Relaxed structures from a DFT study of these cases:
- an O vacancy near the interface of amorphous HfO2 on amorphous InGaZnO4
- an O vacancy with added S near the interface of amorphous HfO2 on amorphous InGaZnO4

They can include metastable forms and reference structures, such as a clean host or a free molecule. Learned potentials proposed many of the starting structures, and made any amorphous part.

A periodic cell (Ga20Hf40In20O159SZn20, charge +3, net moment 1 μB), relaxed in r2SCAN:
260
Lattice="11 0 0 0 11 0 0 0 26.3517" pbc="T T T"
O 7.903 1.036 0.076
O 6.046 8.358 0.14
In 1.727 9.267 0.241
O 4.369 5.652 0.433
O 5.224 0.046 0.471
Ga 0.799 4.3 0.708
O 3.429 8.214 0.688
O 10.276 5.513 0.763
Zn 5.247 1.991 1.026
In 9.585 2.047 0.952
O 0.198 7.864 1.166
O 7.641 9.741 1.543
Zn 6.94 7.451 1.629
O 7.135 5.376 1.744
In 4.848 9.533 1.824
In 1.893 0.978 1.916
In 9.694 9.466 1.905
O 0.776 10.198 1.889
O 0.717 2.766 1.955
O 1.773 5.321 1.983
Zn 7.282 0.564 2.075
O 3.642 2.122 2.189
Ga 8.982 5.453 2.152
In 3.643 6.511 2.191
O 6.61 2.364 2.417
O 8.721 7.376 2.383
O 9.206 3.615 2.617
Ga 0.673 6.753 2.57
O 9.284 0.772 2.676
O 5.305 7.712 2.822
O 3.242 10.427 2.848
Zn 2.892 3.74 2.851
Zn 6.184 4.145 3.004
O 2.066 7.719 3.241
O 5.844 10.842 3.401
O 4.457 4.791 3.471
O 10.414 5.873 3.628
Ga 1.695 9.555 3.576
Zn 4.276 0.983 3.709
In 0.062 3.79 3.753
Zn 8.18 2.423 3.889
O 10.345 9.191 3.954
O 1.274 0.577 4.091
In 10.24 0.298 4.579
O 1.931 3.919 4.558
In 9.08 7.519 4.566
In 5.761 7.267 4.794
Ga 6.859 10.382 4.823
O 7.439 6.012 4.893
O 6.798 3.256 5.044
O 7.314 8.667 4.965
O 8.214 0.634 5.231
O 10.176 2.587 5.168
O 3.827 6.546 5.222
O 3.812 1.876 5.411
O 2.178 9.376 5.409
In 3.635 4.46 5.576
In 2.099 0.576 6.047
Zn 5.578 2.05 6.08
Ga 7.177 4.687 6.143
Ga 3 7.895 6.101
O 5.971 0.029 6.322
O 9.925 7.45 6.492
O 0.043 10.677 6.459
O 4.795 8.376 6.691
Zn 0.384 8.745 6.754
Ga 10.718 3.045 6.875
O 5.499 4.966 6.947
Ga 7.927 0.885 7.082
O 1.829 7.428 7.406
Ga 4.879 10.062 7.433
O 1.113 1.904 7.496
O 0.126 4.739 7.45
O 8.438 4.753 7.474
Ga 9.778 6.032 7.608
O 6.675 2.133 7.71
O 9.356 2.072 7.738
O 3.098 4.265 7.655
O 3.164 10.659 7.682
Zn 5.455 6.893 7.764
Zn 1.76 5.64 8.126
O 8.589 10.502 8.091
In 10.58 0.389 8.391
O 7.141 7.189 8.634
Zn 2.382 2.68 8.697
Ga 4.755 4.347 8.711
O 0.615 9.503 8.82
In 8.053 3.242 9.043
O 5.745 10.264 9.032
In 7.558 9.092 9.183
Ga 2.411 9.879 9.224
Zn 5.806 1.215 9.317
O 4.298 2.547 9.31
O 4.518 6.182 9.343
O 10.2 6.722 9.363
O 6.385 4.372 9.749
O 3.705 8.724 9.857
O 2.068 5.628 10.107
Ga 10.879 8.354 10.074
O 10.429 1.069 10.332
O 7.569 1.512 10.268
O 2.388 0.248 10.383
O 9.316 3.925 10.529
In 6.337 6.418 10.527
O 1.776 2.818 10.602
Ga 3.131 7.081 10.561
O 9.243 9.148 10.612
Ga 9.589 5.711 10.799
Ga 4.917 9.734 11.017
O 1.367 8.072 11.116
O 6.442 8.604 11.07
In 8.901 0.243 11.332
O 5.253 0.578 11.307
In 3.52 1.74 11.276
Ga 1.463 4.434 11.334
Zn 0.913 0.756 11.524
O 8.147 6.455 11.594
Zn 6.569 1.935 11.907
S 5.227 3.762 11.898
O 10.939 5.243 12.024
O 4.279 6.572 12.041
In 9.674 3.211 12.467
In 8.358 8.419 12.516
O 0.304 10.204 12.546
O 4.022 9.379 12.617
Ga 1.063 8.561 12.927
O 0.169 1.921 13.119
O 8.048 2.077 13.07
O 2.128 4.111 13.109
O 8.225 10.509 13.099
O 2.931 1.135 13.23
Ga 3.367 5.516 13.309
O 10.309 7.733 13.28
Zn 5.187 8.026 13.319
O 4.849 4.14 13.383
O 1.923 6.837 13.504
O 6.958 8.077 13.917
Zn 10.746 0.006 14.118
O 9.698 4.429 14.115
Hf 10.917 6.026 14.068
Zn 3.394 10.408 14.114
Hf 1.822 2.374 14.343
Hf 7.812 0.925 14.797
O 6.979 5.227 14.764
O 1.708 9.068 14.762
O 3.846 5.652 15.101
O 4.545 8.24 15.207
Zn 7.648 7.071 15.293
O 6.073 2.473 15.366
O 9.474 0.12 15.502
Hf 2.756 7.388 15.479
O 1.065 0.622 15.616
O 3.394 2.735 15.643
Hf 5.365 4.354 15.65
O 1.124 6.017 15.738
O 9.51 6.359 15.694
O 8.819 2.466 15.77
Hf 8.55 4.439 15.832
O 0.803 3.163 15.939
O 6.434 10.927 15.866
O 3.885 10.672 15.988
Hf 4.805 1.356 16.557
Hf 5.52 9.275 16.645
Hf 10.469 1.671 16.769
Hf 1.099 9.863 16.827
O 7.291 8.165 16.918
O 6.904 4.96 17.168
O 2.303 8.149 17.231
O 10.591 8.31 17.188
Hf 10.957 6.292 17.334
Hf 2.275 3.498 17.375
O 9.877 4.52 17.416
O 4.43 4.159 17.488
O 10.591 10.856 17.836
O 4.846 7.556 17.854
O 5.944 1.609 18.151
Hf 8.889 8.875 18.204
O 3.395 2.012 18.25
O 1.69 5.248 18.309
O 2.225 10.416 18.329
O 9.288 2.023 18.398
O 0.829 2.474 18.43
Hf 6.427 6.457 18.387
O 5.066 10.045 18.516
O 7.923 10.534 18.624
Hf 3.43 8.653 19.053
O 8.088 7.27 19.215
Hf 5.148 3.238 19.256
Hf 10.114 3.695 19.321
O 10.517 6.116 19.343
Hf 9.633 0.462 19.695
O 5.639 5.326 19.749
Hf 6.328 0.334 19.836
Hf 2.591 0.826 19.791
O 1.603 7.918 19.784
O 9.934 9.191 19.917
O 8.574 4.667 20.226
O 6.798 2.554 20.274
Hf 1.355 5.915 20.302
O 4.555 1.331 20.433
O 0.546 0.255 20.596
O 4.232 7.633 20.635
O 3.053 10.017 20.64
O 9.743 2.251 20.829
O 4.019 3.835 20.811
O 0.507 4.105 20.789
Hf 9.2 6.501 20.939
O 8.093 0.232 21.024
Hf 0.671 9.208 21.128
O 2.273 2.007 21.451
O 5.996 9.898 21.457
Hf 4.606 5.73 21.626
O 0.077 7.015 21.716
Hf 7.655 3.563 21.774
O 2.5 5.966 21.946
O 7.984 7.774 21.89
Hf 0.405 2.273 21.978
O 6.499 5.208 22.215
Hf 4.183 9.222 22.284
Hf 4.143 2.359 22.375
Hf 7.891 9.746 22.419
O 2.055 8.702 22.593
O 10.098 9.544 22.573
O 8.911 5.367 22.703
O 4.046 0.229 22.865
O 6.201 2.486 22.916
O 5.066 7.357 23.08
O 4.133 4.304 23.226
O 8.798 2.789 23.311
Hf 1.52 6.952 23.439
O 0.599 0.794 23.487
Hf 7.201 6.679 23.544
O 0.472 3.404 23.599
O 8.513 0.037 24.049
O 7.187 8.73 24.108
O 3.274 2.124 24.34
Hf 9.669 4.384 24.403
Hf 10.393 10.386 24.425
O 0.08 5.997 24.544
O 3.977 9.247 24.515
O 6.132 0.302 24.573
Hf 7.333 1.983 24.588
O 2.93 6.335 24.701
Hf 4.142 0.226 24.892
O 5.889 5.831 24.899
O 0.611 8.592 24.902
Hf 1.208 2.011 25.048
O 8.538 6.333 25.092
Hf 3.945 4.306 25.194
Hf 4.572 7.394 25.323
O 8.143 3.653 25.574
O 5.517 3.053 25.776
Hf 10.162 7.24 25.842
Hf 7.259 9.995 25.8
O 10.68 3.236 25.927
O 9.287 9.184 25.915
O 10.83 0.703 25.974
O 2.205 3.673 26.029
O 2.401 0.34 26.135
Zn 6.707 4.744 26.314

A periodic cell (Ga20Hf40In20O159SZn20, charge +3, net moment 1 μB), relaxed in r2SCAN:
260
Lattice="11 0 0 0 11 0 0 0 26.3517" pbc="T T T"
O 7.906 1.039 0.074
O 6.05 8.358 0.142
In 1.732 9.264 0.243
O 4.365 5.654 0.438
O 5.228 0.041 0.466
Ga 0.8 4.296 0.713
O 3.434 8.213 0.691
O 10.276 5.509 0.756
Zn 5.258 1.987 1.028
In 9.589 2.046 0.959
O 0.205 7.859 1.161
O 7.649 9.743 1.539
Zn 6.945 7.447 1.634
O 7.14 5.373 1.747
In 4.857 9.528 1.827
In 1.898 0.975 1.918
In 9.699 9.461 1.907
O 0.781 10.194 1.888
O 0.717 2.758 1.953
O 1.775 5.315 1.988
Zn 7.293 0.563 2.082
O 3.648 2.117 2.182
Ga 8.988 5.449 2.151
In 3.651 6.503 2.21
O 6.621 2.36 2.413
O 8.731 7.374 2.373
O 9.214 3.612 2.618
Ga 0.679 6.751 2.568
O 9.293 0.766 2.677
O 5.315 7.708 2.827
O 3.252 10.425 2.844
Zn 2.905 3.732 2.858
Zn 6.204 4.136 3.019
O 2.071 7.717 3.233
O 5.856 10.835 3.393
O 4.471 4.778 3.465
O 10.419 5.87 3.624
Ga 1.709 9.551 3.576
Zn 4.292 0.981 3.702
In 0.074 3.789 3.756
Zn 8.202 2.418 3.904
O 10.351 9.181 3.951
O 1.284 0.568 4.085
In 10.25 0.287 4.576
O 1.943 3.912 4.56
In 9.085 7.51 4.565
In 5.767 7.248 4.803
Ga 6.87 10.37 4.816
O 7.45 5.998 4.877
O 6.809 3.243 5.042
O 7.32 8.653 4.962
O 8.225 0.616 5.236
O 10.183 2.575 5.162
O 3.821 6.535 5.188
O 3.827 1.875 5.399
O 2.199 9.364 5.406
In 3.651 4.449 5.585
In 2.12 0.573 6.035
Zn 5.591 2.032 6.081
Ga 7.189 4.68 6.139
Ga 3.01 7.873 6.096
O 5.964 0.01 6.3
O 0.065 10.657 6.439
O 9.935 7.44 6.49
O 4.806 8.338 6.696
Zn 0.405 8.725 6.743
Ga 10.719 3.035 6.875
O 5.505 4.965 6.922
Ga 7.939 0.863 7.091
O 0.147 4.726 7.434
O 8.473 4.72 7.444
O 1.838 7.395 7.394
Ga 4.889 10.035 7.417
O 1.128 1.896 7.482
Ga 9.794 6.012 7.597
O 6.679 2.098 7.714
O 9.362 2.058 7.738
O 3.127 4.235 7.663
O 3.182 10.658 7.669
Zn 5.468 6.862 7.792
Zn 1.785 5.603 8.116
O 8.612 10.476 8.09
In 10.607 0.378 8.356
O 7.17 7.144 8.636
Zn 2.411 2.635 8.703
Ga 4.795 4.309 8.73
O 0.64 9.493 8.804
O 5.77 10.229 9.003
In 8.051 3.232 9.053
In 7.559 9.055 9.162
Ga 2.426 9.904 9.221
Zn 5.809 1.192 9.32
O 4.306 2.533 9.345
O 4.529 6.153 9.367
O 10.231 6.696 9.354
O 6.416 4.361 9.701
O 3.699 8.71 9.826
Ga 10.9 8.332 10.04
O 2.052 5.619 10.106
O 10.513 1.078 10.286
O 7.616 1.465 10.266
O 2.443 0.256 10.389
O 9.336 3.916 10.538
In 6.391 6.319 10.543
Ga 3.135 7.066 10.521
O 1.799 2.798 10.612
O 9.261 9.123 10.584
Ga 9.637 5.698 10.805
Ga 4.911 9.679 10.994
O 1.361 8.067 11.117
O 6.447 8.557 11.064
In 9.014 0.192 11.252
O 5.238 0.499 11.257
In 3.574 1.775 11.317
Ga 1.478 4.41 11.335
Zn 0.973 0.796 11.524
O 8.214 6.473 11.601
Zn 6.607 1.664 11.928
O 4.253 6.63 12.03
O 10.968 5.209 12.066
O 5.163 3.017 12.167
In 9.602 3.221 12.494
In 8.336 8.449 12.484
O 0.275 10.233 12.515
O 4.017 9.367 12.611
S 5.644 4.362 12.85
Ga 1.043 8.576 12.908
O 8.198 10.598 13.025
O 0.147 1.975 13.134
O 2.287 4.045 13.051
O 2.854 1.084 13.226
O 7.918 2.215 13.156
Ga 3.407 5.516 13.269
O 10.291 7.77 13.295
Zn 5.2 8.049 13.32
O 1.899 6.803 13.499
O 6.97 8.145 13.927
Zn 10.752 0.047 14.096
O 9.61 4.483 14.117
Hf 10.876 6.057 14.068
Zn 3.369 10.391 14.1
Hf 1.832 2.377 14.339
O 1.697 9.067 14.73
Hf 7.793 0.967 14.795
O 6.885 5.314 14.836
O 3.811 5.622 15.075
O 4.538 8.207 15.212
Zn 7.661 7.145 15.307
O 6.033 2.543 15.42
Hf 2.728 7.381 15.448
O 9.462 0.154 15.466
O 1.057 0.628 15.618
O 3.398 2.768 15.653
O 1.085 6.03 15.737
O 9.468 6.38 15.719
O 8.795 2.492 15.791
Hf 5.3 4.391 15.771
O 0.789 3.168 15.929
Hf 8.505 4.461 15.852
O 6.404 10.961 15.853
O 3.865 10.665 15.976
Hf 4.783 1.35 16.57
Hf 5.498 9.285 16.635
Hf 10.451 1.681 16.763
Hf 1.091 9.871 16.821
O 7.28 8.204 16.933
O 6.869 4.966 17.216
O 2.301 8.159 17.206
O 10.583 8.323 17.186
Hf 10.931 6.304 17.341
Hf 2.24 3.505 17.385
O 9.846 4.531 17.413
O 4.355 4.225 17.564
O 10.565 10.86 17.822
O 4.843 7.573 17.863
O 5.926 1.634 18.153
O 3.376 2.012 18.241
Hf 8.885 8.903 18.206
O 1.652 5.255 18.307
O 2.202 10.422 18.33
O 9.277 2.034 18.4
O 0.807 2.48 18.43
Hf 6.417 6.486 18.427
O 5.045 10.073 18.495
O 7.911 10.558 18.627
Hf 3.416 8.663 19.049
O 8.089 7.294 19.222
Hf 5.134 3.249 19.281
Hf 10.096 3.708 19.326
O 10.498 6.123 19.348
Hf 9.625 0.477 19.699
Hf 6.323 0.351 19.841
Hf 2.582 0.832 19.794
O 5.634 5.341 19.776
O 1.591 7.926 19.775
O 9.927 9.215 19.917
O 8.556 4.678 20.228
O 6.79 2.562 20.281
Hf 1.342 5.926 20.306
O 4.545 1.346 20.433
O 0.54 0.267 20.594
O 4.224 7.646 20.632
O 3.05 10.027 20.635
O 9.733 2.265 20.831
O 4.006 3.844 20.827
O 0.498 4.114 20.787
Hf 9.191 6.507 20.95
O 8.088 0.246 21.029
Hf 0.662 9.219 21.129
O 5.991 9.908 21.448
O 2.266 2.014 21.453
Hf 4.596 5.742 21.644
O 0.07 7.026 21.714
Hf 7.648 3.571 21.785
O 2.491 5.977 21.947
O 7.976 7.781 21.893
Hf 0.398 2.282 21.982
O 6.491 5.212 22.231
Hf 4.178 9.228 22.283
Hf 4.135 2.365 22.386
Hf 7.886 9.755 22.422
O 2.051 8.712 22.587
O 10.094 9.549 22.571
O 8.907 5.37 22.705
O 4.043 0.233 22.865
O 6.194 2.493 22.918
O 5.059 7.363 23.079
O 4.125 4.312 23.236
O 8.793 2.794 23.316
Hf 1.517 6.964 23.447
O 0.594 0.799 23.485
O 0.47 3.41 23.602
Hf 7.197 6.686 23.552
O 8.512 0.039 24.049
O 7.179 8.737 24.107
O 3.272 2.124 24.343
Hf 9.667 4.388 24.412
Hf 10.39 10.388 24.427
O 0.075 6.003 24.538
O 3.972 9.249 24.515
O 6.131 0.307 24.57
Hf 7.327 1.99 24.595
O 2.925 6.344 24.704
Hf 4.141 0.227 24.895
O 5.885 5.838 24.905
O 0.614 8.594 24.9
Hf 1.206 2.01 25.05
O 8.535 6.337 25.094
Hf 3.943 4.31 25.205
Hf 4.568 7.399 25.334
O 8.138 3.66 25.577
O 5.516 3.054 25.776
Hf 10.161 7.242 25.844
Hf 7.258 9.999 25.802
O 10.677 3.233 25.928
O 9.287 9.183 25.909
O 10.83 0.7 25.973
O 2.201 3.674 26.028
O 2.4 0.341 26.134
Zn 6.702 4.749 26.321

A periodic cell (Ga20Hf40In20O159SZn20, charge +2), relaxed in r2SCAN:
260
Lattice="11 0 0 0 11 0 0 0 26.3517" pbc="T T T"
O 7.9 1.05 0.07
O 6.065 8.376 0.105
In 1.729 9.285 0.272
O 4.356 5.716 0.449
O 5.207 0.066 0.48
Ga 0.803 4.326 0.735
O 3.451 8.257 0.697
O 10.296 5.547 0.817
In 9.555 2.102 0.974
Zn 5.253 2.01 1.053
O 0.215 7.91 1.121
O 7.616 9.777 1.536
Zn 6.964 7.472 1.61
O 7.162 5.402 1.692
In 1.869 1.02 1.948
In 9.685 9.54 1.881
In 4.853 9.557 1.852
O 0.737 10.262 1.859
O 0.71 2.809 1.979
O 1.809 5.362 1.973
Zn 7.278 0.586 2.107
O 3.646 2.13 2.199
Ga 8.977 5.485 2.222
In 3.639 6.594 2.257
O 8.782 7.44 2.278
O 6.636 2.396 2.404
Ga 0.66 6.771 2.508
O 9.272 0.786 2.667
O 9.208 3.636 2.655
Zn 2.93 3.763 2.845
O 5.372 7.738 2.803
O 3.196 10.432 2.831
Zn 6.231 4.193 2.981
O 1.993 7.819 3.151
O 4.495 4.852 3.429
O 5.833 10.841 3.412
O 10.441 5.908 3.615
Ga 1.607 9.609 3.583
Zn 4.22 0.925 3.724
In 0.088 3.827 3.797
Zn 8.159 2.448 3.924
O 10.351 9.256 3.93
O 1.215 0.619 4.095
O 1.986 3.978 4.539
O 7.653 5.971 4.537
In 9.12 7.577 4.508
In 10.188 0.342 4.615
In 5.808 7.191 4.791
O 3.694 6.821 4.91
Ga 6.822 10.356 4.85
O 6.745 3.311 5.03
O 7.312 8.642 4.992
O 8.153 0.663 5.223
O 10.158 2.607 5.175
O 3.752 1.721 5.399
O 2.087 9.457 5.422
In 3.658 4.791 5.47
Ga 7.263 4.826 5.945
Zn 5.456 2.127 6.046
In 2.026 0.61 6.089
Ga 2.998 8.011 6.083
O 5.982 0.02 6.36
O 5.634 5.63 6.354
O 9.929 7.519 6.445
O 10.945 10.739 6.509
O 4.733 8.452 6.747
Zn 0.394 8.816 6.745
Ga 10.649 3.023 6.909
Ga 7.759 0.894 7.087
O 0.14 4.734 7.322
O 1.808 7.445 7.335
O 8.423 4.86 7.367
O 3.259 4.453 7.463
Ga 9.847 6.058 7.501
Ga 4.847 10.127 7.506
O 1.006 1.899 7.588
O 9.245 2.096 7.75
O 6.518 2.187 7.656
O 3.133 10.75 7.722
Zn 5.45 6.952 7.808
Zn 1.758 5.63 8.036
O 8.486 10.539 8.093
In 10.418 0.385 8.504
O 0.669 9.593 8.824
In 7.911 3.34 8.922
Ga 4.386 4.418 8.935
O 6.96 7.303 8.895
Zn 2.076 2.231 9.095
O 5.669 10.475 9.104
O 10.303 6.69 9.236
Zn 5.567 1.464 9.343
O 4.447 6.289 9.338
In 7.551 9.161 9.277
Ga 2.439 10.019 9.308
O 6.185 4.406 9.392
O 3.948 2.681 9.481
O 2.085 5.666 9.971
Ga 10.951 8.319 9.969
O 3.752 8.941 10.015
O 7.358 1.715 10.213
O 2.278 0.518 10.324
O 10.143 0.994 10.528
O 9.099 3.976 10.526
Ga 3.166 7.181 10.489
In 6.29 6.147 10.622
O 9.407 9.156 10.554
Ga 9.647 5.712 10.69
O 1.309 2.799 10.864
O 1.427 8.035 11.038
Ga 5.021 10.098 11.092
In 8.38 0.234 11.345
Ga 1.609 4.53 11.339
O 8.245 6.663 11.286
O 6.858 9.582 11.255
O 5.109 1.001 11.415
Zn 0.748 0.639 11.569
In 3.346 2.073 11.565
Zn 6.453 2.399 11.832
O 3.379 4.201 11.932
O 10.972 5.243 11.891
O 4.493 6.843 11.938
In 9.774 3.002 12.266
In 8.603 8.37 12.434
S 6.67 4.489 12.591
O 4.313 9.619 12.74
O 0.743 10.121 12.739
O 8.026 1.797 12.917
Ga 1.141 8.359 12.903
Ga 3.735 5.548 13.103
O 10.937 1.66 13.347
O 10.454 7.562 13.305
Zn 5.356 8.163 13.346
O 8.62 10.345 13.265
O 2.811 1.214 13.383
O 2.1 6.74 13.401
O 1.347 4.073 13.682
O 5.479 4.781 13.679
O 7.143 7.681 13.715
O 9.563 4.304 13.99
Hf 0.085 5.701 13.981
Zn 10.499 10.73 14.016
Zn 3.18 10.409 14.083
Hf 1.558 2.302 14.48
Hf 7.768 0.813 14.737
O 1.802 8.907 14.845
O 3.647 5.42 15.002
Zn 8.075 7.389 15.249
O 4.676 7.981 15.218
O 5.974 2.36 15.292
Hf 2.801 7.236 15.457
O 9.539 6.21 15.639
O 9.322 10.898 15.618
O 0.97 0.415 15.71
O 3.345 2.654 15.735
Hf 5.017 4.119 15.659
O 8.739 2.316 15.762
Hf 8.626 4.303 15.772
O 1.13 5.989 15.766
O 6.379 10.806 15.781
O 3.84 10.502 15.995
O 0.668 2.916 16.279
O 6.823 5.14 16.335
Hf 4.785 1.178 16.571
Hf 5.484 9.175 16.629
Hf 10.324 1.32 16.719
O 7.407 8.247 16.827
Hf 1.212 9.702 16.843
O 10.662 8.195 17.161
Hf 10.913 6.187 17.311
O 2.522 8.056 17.262
O 9.703 4.48 17.449
Hf 2.25 3.329 17.531
O 4.344 4.167 17.553
O 10.556 10.636 17.91
O 5.043 7.523 17.959
O 6.025 1.58 18.091
Hf 6.612 6.365 18.088
O 3.504 1.852 18.21
Hf 8.987 8.925 18.171
O 1.578 5.097 18.343
O 9.469 1.956 18.421
O 2.228 10.347 18.385
O 5.062 10.059 18.464
O 7.96 10.537 18.662
O 1.118 2.333 18.888
O 8.185 7.193 19.056
Hf 3.499 8.616 19.1
Hf 5.242 3.169 19.234
O 6.179 4.977 19.299
O 10.549 6.079 19.345
Hf 10.241 3.641 19.36
Hf 6.367 0.313 19.85
Hf 9.685 0.413 19.777
Hf 2.587 0.833 19.782
O 1.628 7.9 19.787
O 9.913 9.104 19.973
O 6.875 2.432 20.294
O 8.713 4.591 20.276
Hf 1.367 5.917 20.326
O 4.587 1.347 20.444
O 4.211 7.461 20.62
O 0.58 0.178 20.663
O 3.127 9.983 20.66
O 9.826 2.208 20.842
O 4.179 3.946 20.782
O 0.53 4.131 20.888
Hf 9.198 6.498 20.894
O 8.127 0.208 21.058
Hf 0.679 9.152 21.147
O 6.002 9.88 21.448
O 2.336 2.019 21.487
O 0.062 7.015 21.711
Hf 7.636 3.585 21.752
Hf 4.519 5.758 21.797
O 7.957 7.759 21.838
Hf 0.466 2.274 22.004
O 2.435 5.939 22.029
O 6.473 5.259 22.109
Hf 4.183 9.279 22.334
Hf 4.167 2.365 22.392
Hf 7.921 9.712 22.417
O 2.065 8.698 22.609
O 10.096 9.524 22.599
O 8.869 5.405 22.72
O 4.082 0.252 22.887
O 6.201 2.525 22.933
O 5.048 7.396 23.121
O 8.794 2.813 23.266
O 4.096 4.303 23.276
O 0.625 0.797 23.511
Hf 7.209 6.683 23.534
Hf 1.485 6.976 23.501
O 0.471 3.406 23.627
O 8.519 0.057 24.04
O 7.229 8.721 24.098
O 3.279 2.121 24.354
Hf 9.67 4.384 24.388
Hf 10.399 10.401 24.44
O 3.956 9.28 24.541
O 6.131 0.311 24.578
Hf 7.365 1.962 24.568
O 0.042 6.012 24.569
O 2.912 6.366 24.721
Hf 4.137 0.254 24.938
O 5.869 5.821 24.871
O 0.599 8.606 24.911
Hf 1.206 2.022 25.084
O 8.503 6.319 25.118
Hf 3.953 4.33 25.262
Hf 4.569 7.413 25.361
O 8.16 3.629 25.555
O 5.51 3.082 25.809
Hf 7.259 10.013 25.805
O 10.68 3.273 25.948
Hf 10.122 7.252 25.876
O 9.277 9.212 25.916
O 10.799 0.74 25.972
O 2.382 0.37 26.149
O 2.213 3.676 26.063
Zn 6.754 4.765 26.277
